Relaxed crystal structures

NiTeO3 (Pnma), relaxed in r2SCANh:
{"group": "Pnma", "cell": {"a": 5.957, "b": 7.482, "c": 5.196}, "sites": [["Ni", "4a", 0, 0, 0], ["Te", "4c", 0.0138, 0.25, 0.484], ["O", "4c", 0.4485, 0.25, 0.6581], ["O", "8d", 0.1807, 0.5632, 0.6411]]}
